Relaxed point defects in CdBeTe2 (I-42d)

Each is one defect in a periodic cell, named by the atoms that it adds and removes. Nearby atoms may have rearranged, and its site needn't be the most stable one. Unless it was free, the lattice is the bulk crystal's, which may come from another functional.

Sb in place of one Te atom (Be24Cd24SbTe47, charge -1), relaxed in r2SCAN+rVV10:
96
Lattice="-9.2117 -9.2117 -5.8871 9.2117 -9.2117 -5.8871 6.1411 -6.1411 11.7741" pbc="T T T"
Cd 0.105 -18.346 -11.669
Cd 0.104 -15.434 -8.938
Te -4.601 -13.51 -7.363
Te 1.511 -13.493 -7.361
Te 1.541 -19.653 -7.349
Cd -3.053 -15.359 -5.906
Cd 3.06 -15.344 -5.929
Be -6.142 -12.277 -5.899
Be 0.007 -12.272 -5.884
Be 6.143 -12.281 -5.88
Cd 3.078 -9.214 -5.885
Te 4.923 -19.96 -4.412
Te 1.232 -16.889 -4.421
Te -1.215 -13.819 -4.415
Te 4.91 -13.827 -4.421
Te -4.911 -10.763 -4.408
Te 1.225 -10.735 -4.404
Te 7.37 -10.736 -4.442
Sb -7.272 -7.674 -4.419
Te -1.239 -7.676 -4.418
Te 4.922 -7.676 -4.421
Cd 3.073 -18.425 -2.95
Cd -3.068 -12.288 -2.957
Cd 9.207 -12.248 -2.957
Cd 3.082 -6.138 -2.956
Be 0.009 -15.357 -2.948
Be 6.141 -15.352 -2.942
Cd 3.076 -12.282 -2.949
Be -6.146 -9.193 -2.95
Be -0.005 -9.202 -2.94
Be 6.158 -9.216 -2.945
Cd -3.099 -6.148 -2.939
Te 4.616 -22.73 -1.462
Te -1.529 -16.579 -1.474
Te 4.616 -16.59 -1.467
Te 1.541 -14.128 -1.473
Te 7.687 -14.124 -1.486
Te -1.531 -10.441 -1.467
Te 4.606 -10.433 -1.475
Te 1.537 -7.974 -1.475
Te 7.685 -7.98 -1.481
Te -1.54 -4.298 -1.478
Te -4.591 -8.004 -1.45
Be 3.089 -21.489 -0.004
Cd 6.136 -18.462 0.01
Cd 0.007 -18.426 0.001
Be 3.077 -15.359 -0.005
Be 9.21 -15.355 -0.002
Be -3.063 -15.35 0.001
Cd 0.001 -12.288 0.005
Cd 6.152 -12.279 -0.018
Cd 12.274 -12.279 0.006
Be -3.057 -9.207 0.014
Be 3.074 -9.205 -0.005
Be 9.207 -9.211 -0.01
Cd 0.003 -6.126 -0.002
Te 4.298 -19.972 1.497
Te 1.842 -16.878 1.475
Te 7.984 -16.896 1.464
Te -1.839 -13.821 1.478
Te 4.315 -13.82 1.455
Te 10.436 -13.828 1.479
Te 1.852 -10.741 1.464
Te 7.985 -10.747 1.472
Te -1.83 -7.666 1.476
Te 4.299 -7.666 1.469
Te 1.845 -4.595 1.474
Be 3.074 -18.425 2.936
Cd 6.144 -15.368 2.939
Be 3.088 -12.286 2.924
Be 9.21 -12.285 2.944
Cd 0 -9.214 2.948
Cd 6.142 -9.207 2.938
Be 3.071 -6.133 2.944
Be 9.208 -18.429 2.954
Cd -0.009 -15.363 2.982
Cd 12.297 -15.349 2.959
Be -3.075 -12.287 2.955
Te 4.601 -17.194 4.42
Te 10.749 -17.2 4.418
Te 1.557 -13.491 4.386
Te 7.674 -13.516 4.414
Te -1.527 -11.056 4.404
Te 4.607 -11.051 4.409
Te 10.748 -11.059 4.412
Te 1.543 -7.365 4.414
Te 4.609 -4.913 4.421
Cd 3.041 -15.349 5.881
Be -0.002 -12.3 5.887
Be 6.135 -12.288 5.882
Cd 3.074 -9.208 5.905
Te 7.366 -10.756 7.347
Te 1.23 -10.734 7.354
Te 4.93 -7.673 7.359
Be 6.149 -9.22 8.829
Te 7.656 -8.002 10.305

Sb in place of one Te atom (Be24Cd24SbTe47, charge +1), relaxed in r2SCAN+rVV10:
96
Lattice="-9.2117 -9.2117 -5.8871 9.2117 -9.2117 -5.8871 6.1411 -6.1411 11.7741" pbc="T T T"
Sb 2.18 -16.554 -10.175
Cd 0.042 -15.367 -8.875
Te 1.545 -19.558 -7.406
Te -4.598 -13.485 -7.338
Te 1.467 -13.503 -7.267
Cd 3.039 -21.448 -5.939
Be -0.001 -18.387 -5.896
Cd -3.056 -15.33 -5.873
Be 6.142 -12.282 -5.887
Cd 3.068 -15.328 -5.844
Be -6.098 -12.266 -5.828
Be -0.029 -12.248 -5.825
Te 4.892 -19.954 -4.439
Te 1.219 -16.875 -4.401
Te -1.237 -13.802 -4.376
Te 4.937 -13.799 -4.394
Te -4.881 -10.711 -4.378
Te 1.238 -10.73 -4.389
Te 7.377 -10.741 -4.389
Te -1.208 -7.676 -4.413
Te 4.912 -7.682 -4.436
Cd 3.074 -18.409 -2.95
Be -0.003 -15.345 -2.928
Be 6.172 -15.338 -2.931
Cd -3.062 -12.264 -2.902
Cd 3.079 -12.273 -2.927
Cd 9.251 -12.264 -2.921
Be 0.024 -9.194 -2.921
Be 6.142 -9.178 -2.937
Be -6.017 -9.112 -2.904
Cd -3.017 -6.179 -2.89
Cd 3.104 -6.129 -2.938
Te 4.606 -22.659 -1.473
Te -1.542 -16.577 -1.461
Te 4.632 -16.579 -1.486
Te 1.556 -14.137 -1.472
Te 7.717 -14.123 -1.462
Te 4.624 -10.418 -1.477
Te 1.56 -7.965 -1.465
Te 7.677 -7.949 -1.482
Te -1.518 -4.271 -1.472
Te -1.505 -10.423 -1.447
Te -4.539 -7.966 -1.361
Be 3.054 -21.461 0.027
Cd 0.01 -18.419 -0.012
Cd 6.124 -18.436 0.006
Be 3.099 -15.357 -0.016
Be 9.212 -15.358 0.043
Be -3.071 -15.341 -0.001
Cd 0.033 -12.283 -0.01
Cd 6.171 -12.263 -0.028
Be 3.101 -9.187 -0.004
Cd 0.027 -6.118 -0.008
Be -3.016 -9.216 0.054
Te 1.877 -16.904 1.445
Te -1.842 -13.81 1.449
Te 4.353 -13.823 1.432
Te 1.887 -10.741 1.446
Te 4.295 -19.955 1.496
Te 7.985 -16.925 1.48
Te 10.448 -13.795 1.468
Te 8.002 -10.736 1.458
Te 4.315 -7.668 1.486
Te -1.81 -7.641 1.477
Te 1.864 -4.601 1.495
Cd 0.017 -15.367 2.852
Cd 6.158 -15.362 2.947
Be -3.088 -12.269 2.875
Be 3.121 -12.29 2.871
Be 9.215 -12.271 2.946
Cd 0.043 -9.195 2.877
Cd 6.162 -9.21 2.936
Be 9.104 -18.495 2.991
Be 3.081 -18.412 2.961
Cd 12.249 -15.337 2.968
Be 3.096 -6.142 2.964
Te 1.599 -13.548 4.287
Te -1.575 -11 4.291
Te 10.733 -17.251 4.383
Te 4.61 -17.181 4.429
Te 7.691 -13.507 4.417
Te 4.633 -11.1 4.415
Te 10.754 -11.048 4.407
Te 1.524 -7.387 4.448
Te 4.598 -4.902 4.434
Be -0.054 -12.358 5.505
Cd 3.238 -9.133 5.756
Cd 9.217 -15.382 5.866
Cd 3.08 -15.34 5.891
Be 6.18 -12.287 5.92
Te 7.391 -10.727 7.381
Te 4.925 -7.649 7.411
Te 0.931 -11.115 7.483
Be 6.172 -9.195 8.857
Te 7.739 -7.943 10.337
Cd 6.006 -6.2 11.62

Sb in place of one Te atom (Be24Cd24SbTe47, atomic moments summing to 0.5 μB), relaxed in r2SCAN+rVV10:
96
Lattice="-9.2117 -9.2117 -5.8871 9.2117 -9.2117 -5.8871 6.1411 -6.1411 11.7741" pbc="T T T"
Cd -0.036 -18.302 -11.63
Cd -0.043 -15.468 -8.963
Te 1.526 -13.593 -7.43
Te -4.622 -13.496 -7.359
Te 1.548 -19.666 -7.339
Cd 3.077 -15.362 -5.88
Be -6.145 -12.259 -5.872
Be 0.005 -12.326 -5.923
Be 6.138 -12.291 -5.884
Cd 3.067 -9.213 -5.889
Te 4.924 -19.961 -4.409
Te 1.228 -16.897 -4.412
Te -1.215 -13.834 -4.427
Te 4.917 -13.824 -4.407
Te -4.884 -10.756 -4.404
Te 1.227 -10.777 -4.442
Te 7.349 -10.751 -4.402
Sb -7.216 -7.669 -4.402
Te -1.222 -7.678 -4.419
Te 4.91 -7.679 -4.418
Be 0.003 -9.226 -2.959
Cd 3.076 -18.426 -2.943
Be 0.005 -15.362 -2.941
Be 6.15 -15.357 -2.934
Cd -3.046 -12.301 -2.941
Cd 3.067 -12.287 -2.942
Cd 9.22 -12.272 -2.941
Be -6.121 -9.22 -2.915
Be 6.121 -9.222 -2.934
Cd -3.066 -6.15 -2.937
Cd 3.067 -6.139 -2.948
Te 4.595 -22.706 -1.472
Te -1.538 -16.576 -1.473
Te 4.613 -16.585 -1.466
Te 1.539 -14.135 -1.472
Te 7.688 -14.128 -1.471
Te -1.521 -10.443 -1.473
Te 4.591 -10.443 -1.467
Te 1.536 -7.994 -1.487
Te 7.659 -8.004 -1.463
Te -1.531 -4.292 -1.467
Te -4.583 -7.996 -1.447
Cd 6.151 -18.44 -0.001
Be 3.078 -15.354 0.002
Be 9.22 -15.356 0.005
Be -3.064 -15.345 0.005
Cd 0.01 -12.282 0
Cd 6.148 -12.281 -0.011
Cd 12.285 -12.297 0.019
Be -3.049 -9.216 0.016
Be 3.066 -9.206 -0.001
Be 9.218 -9.224 0.003
Cd 0.009 -6.143 -0.012
Cd 6.135 -6.133 -0.011
Te 4.271 -19.953 1.462
Te 1.838 -16.885 1.469
Te 7.992 -16.896 1.472
Te -1.841 -13.812 1.473
Te 4.313 -13.819 1.465
Te 10.437 -13.828 1.491
Te 1.853 -10.744 1.47
Te 7.981 -10.749 1.472
Te -1.831 -7.672 1.475
Te 4.294 -7.668 1.465
Te 1.843 -4.6 1.466
Be 3.059 -18.416 2.947
Be 9.215 -18.448 2.93
Cd 0 -15.351 2.947
Cd 6.151 -15.356 2.943
Be 3.092 -12.278 2.932
Be 9.203 -12.285 2.947
Cd 0.013 -9.208 2.942
Cd 6.138 -9.204 2.936
Be 3.074 -6.129 2.941
Cd 12.277 -15.371 2.962
Be -3.062 -12.277 2.952
Te 4.616 -17.212 4.404
Te 10.731 -17.218 4.422
Te 1.563 -13.507 4.393
Te 7.67 -13.501 4.427
Te -1.518 -11.052 4.405
Te 10.734 -11.053 4.409
Te 4.618 -11.048 4.412
Te 1.545 -7.36 4.412
Te 4.611 -4.917 4.419
Cd 3.079 -15.359 5.876
Be 0.03 -12.272 5.869
Be 6.142 -12.265 5.903
Be 12.265 -12.275 5.878
Cd 3.097 -9.19 5.878
Cd 9.209 -9.21 5.882
Te 1.264 -10.734 7.346
Te 7.367 -10.718 7.385
Te 4.926 -7.66 7.372
Be 6.145 -9.17 8.87
Te 7.655 -7.906 10.382
